Relaxed structures from a DFT study of these cases:
- (2,4-dimethylpentadienyl)(ethylcyclopentadienyl)ruthenium adsorbed on β-Si3N4(0001) with 6.0 OH and 6.0 NH per nm²
- the reaction O-H* + Ru(EtCp)(dmpd) → O-Ru(EtCp)* + Hdmpd (Ru(EtCp)(dmpd) = (2,4-dimethylpentadienyl)(ethylcyclopentadienyl)ruthenium) on β-Si3N4(0001) with 6.0 OH and 6.0 NH per nm²
- the reaction O-H* + Ru(EtCp)(dmpd) → O-Ru(dmpd)* + EtCpH (Ru(EtCp)(dmpd) = (2,4-dimethylpentadienyl)(ethylcyclopentadienyl)ruthenium) on β-Si3N4(0001) with 6.0 OH and 6.0 NH per nm²

They can include metastable forms and reference structures, such as a clean host or a free molecule. Learned potentials proposed many of the starting structures, and made any amorphous part.

A slab (C14H56N60O9RuSi45), relaxed in r2SCAN+rVV10 with the first 60 atoms held:
185
Lattice="13.1581 0 0 -6.5791 11.3953 0 0 0 30" pbc="T T F"
H 10.907 0.976 6
H 6.859 1.361 6
H 1.971 1.461 6
H 4.328 4.775 6
H 0.28 5.159 6
H 8.55 5.26 6
H -2.251 8.573 6
H 6.859 8.958 6
H 1.971 9.058 6
H 4.546 1.866 6.36
H -0.657 2.727 6.36
H 9.269 3.005 6.359
H -2.033 5.664 6.36
H 5.922 6.525 6.36
H 2.689 6.803 6.359
H 4.546 9.463 6.36
H -0.657 10.323 6.36
H -3.89 10.602 6.359
N 8.772 0 7.197
Si 10.487 0.212 7.197
Si 7.731 1.379 7.197
Si 1.52 2.207 7.197
N -0.203 2.392 7.197
N 4.609 2.426 7.197
N 8.752 2.779 7.197
N 2.193 3.798 7.197
Si 3.908 4.011 7.197
Si 1.152 5.177 7.197
Si 8.099 6.006 7.197
N -1.97 6.225 7.197
N 6.376 6.191 7.197
N 2.173 6.577 7.197
N -4.386 7.597 7.197
Si -2.672 7.809 7.197
Si 7.731 8.975 7.197
Si 1.52 9.804 7.197
N -0.203 9.989 7.197
N 4.609 10.023 7.197
N -4.406 10.375 7.197
N 4.386 0 8.649
N 10.985 1.02 8.649
N 1.97 1.372 8.649
N 6.783 1.406 8.649
Si 5.059 1.591 8.649
Si -1.152 2.42 8.649
Si 9.251 3.586 8.649
N -2.193 3.799 8.649
N 4.406 4.818 8.649
N 0.203 5.205 8.649
N 8.549 5.171 8.649
Si -1.52 5.389 8.649
Si 5.427 6.218 8.649
Si 2.672 7.384 8.649
N 4.386 7.597 8.649
N -2.173 8.617 8.649
N 1.97 8.969 8.649
N 6.782 9.003 8.649
Si 5.059 9.188 8.649
Si -1.152 10.017 8.649
Si -3.908 11.183 8.649
N 8.774 0.005 10.117
Si 10.494 0.201 10.099
Si 7.738 1.391 10.102
Si 1.505 2.21 10.097
N -0.22 2.402 10.099
N 4.614 2.405 10.103
N 8.766 2.791 10.099
N 2.193 3.799 10.121
Si 3.915 3.993 10.098
Si 1.16 5.191 10.099
Si 8.082 6.005 10.097
N -1.968 6.209 10.101
N 6.357 6.192 10.1
N 2.186 6.59 10.099
N 8.767 7.594 10.118
Si -2.671 7.798 10.097
Si 7.738 8.986 10.096
Si 1.512 9.809 10.095
N -0.217 9.99 10.099
N 4.618 10.008 10.099
N -4.398 10.388 10.097
N 11.003 0.997 11.549
N 1.94 1.376 11.549
N 8.519 5.17 11.549
N -2.188 8.598 11.547
N 1.994 8.992 11.534
N 6.796 9.019 11.547
N 6.799 1.425 11.555
Si 5.079 1.576 11.568
Si -1.164 2.411 11.562
Si 9.243 3.598 11.564
N 4.415 4.789 11.551
N 0.218 5.232 11.551
Si -1.503 5.392 11.567
Si 5.412 6.198 11.562
Si 2.67 7.408 11.559
Si 5.075 9.183 11.561
Si -1.157 9.993 11.567
Si -3.915 11.2 11.559
N -2.194 3.804 11.666
N 4.391 7.593 11.663
N -2.197 11.387 11.659
N -0.127 9.978 12.917
Si 10.481 0.225 13.017
Si 7.724 1.342 13.029
Si 1.536 2.221 13.014
N -0.167 2.428 12.969
N 4.566 2.44 12.971
N 8.758 2.724 12.966
Si 3.89 4.017 13.018
Si 1.154 5.165 13.015
Si 8.107 6.007 13.013
N -2.016 6.248 12.984
N 6.404 6.208 12.974
N 2.178 6.539 12.964
Si -2.695 7.828 13.012
Si 7.727 8.951 13.008
Si 1.551 9.815 13.004
N 4.581 10.041 12.975
N -4.411 10.331 12.966
N 8.789 0.001 13.147
N 2.192 3.803 13.148
N 8.761 7.586 13.146
H 4.111 1.818 13.639
H 9.531 2.628 13.624
H -0.469 3.147 13.627
H -2.508 5.621 13.622
H 2.941 6.463 13.635
H 6.101 6.928 13.629
H 4.094 9.423 13.624
H -3.62 10.218 13.601
H -0.625 10.05 13.796
H 1.878 0.442 14.247
H 11.86 1.413 14.23
H 8.457 4.216 14.215
H 5.27 5.192 14.237
H -0.579 5.759 14.19
O -2.208 8.804 14.212
H 6.01 9.55 14.215
O 10.948 1.091 14.321
O 2.055 1.394 14.322
H 6.044 1.99 14.262
O 4.354 4.879 14.326
O 0.163 5.14 14.314
O 8.627 5.169 14.317
H 1.84 8.058 14.278
O 6.75 8.926 14.321
O 2.076 8.997 14.32
O 6.776 1.361 14.354
H -2.323 8.623 15.178
H -2.449 11.123 15.364
H -4.728 9.786 16.024
H -1.882 6.704 16.144
H -0.34 7.715 16.101
H 4.779 2.366 16.377
H -3.67 6.869 16.374
H 0.362 9.346 16.429
C -2.813 10.913 16.359
C -4.017 10.234 16.706
C -2.681 7.111 16.755
C -0.31 8.563 16.773
H 6.361 0.46 16.877
C 5.286 2.265 17.34
H 6.186 2.882 17.315
Ru -2.275 9.122 17.5
C 5.635 0.801 17.621
C -2.159 11.328 17.567
H 4.613 2.663 18.101
C -4.12 10.22 18.125
C -2.555 7.097 18.179
C -0.361 8.393 18.189
H 8.511 6.809 18.545
H 6.108 0.712 18.603
H 0.919 10.066 18.584
H -4.92 9.772 18.693
C -2.977 10.89 18.654
C -1.391 7.625 18.814
C -3.693 6.63 19.043
C 0.582 9.155 19.078
H 9.544 5.552 19.214
H 1.471 8.549 19.277
H -2.766 11.054 19.701
H -1.413 7.656 19.9
H -3.705 7.129 20.014
H 0.128 9.418 20.035
